Relaxed surfaces of Li2TeHfO6 (R3)

Miller indices refer to the conventional cell with roughly a = 5.2 Å, c = 14.4 Å. A slab's termination, or an adsorbate's site, needn't be the most stable one. Unless it was free, the lattice is the bulk crystal's, which may come from another functional.

A (0001) slab (3 Hf, 6 Li, 18 O and 3 Te atoms), relaxed in r2SCAN+rVV10 with the first 10 atoms held:
30
Lattice="5.2635 0 0 -2.6317 4.5583 0 0 0 28.1068" pbc="T T F"
Li 0 3.039 12.166
O 1.635 0.205 12.932
O 4.269 1.313 12.932
O 1.992 3.04 12.932
Te 2.632 1.519 13.894
Hf 0 0 14.317
O 3.398 0.19 15.107
O 1.098 1.52 15.107
O 3.4 2.847 15.107
Li 0 3.039 15.941
Li 0 0 7.815
O -0.902 1.685 8.246
O 1.623 2.935 8.246
O -0.721 4.497 8.246
Te 0 3.039 9.244
Hf 2.632 1.519 9.446
O 0.821 1.723 10.416
O -1.55 2.985 10.416
O 0.729 4.408 10.416
Li 0 0 11.213
Li 2.632 1.519 16.777
O -0.66 1.488 17.666
O 1.673 3.243 17.666
O -1.013 4.386 17.666
Te 0 0 18.682
Hf 0 3.039 18.945
O 0.773 1.368 19.832
O -1.833 3.205 19.832
O 1.06 4.544 19.832
Li 2.632 1.519 20.239
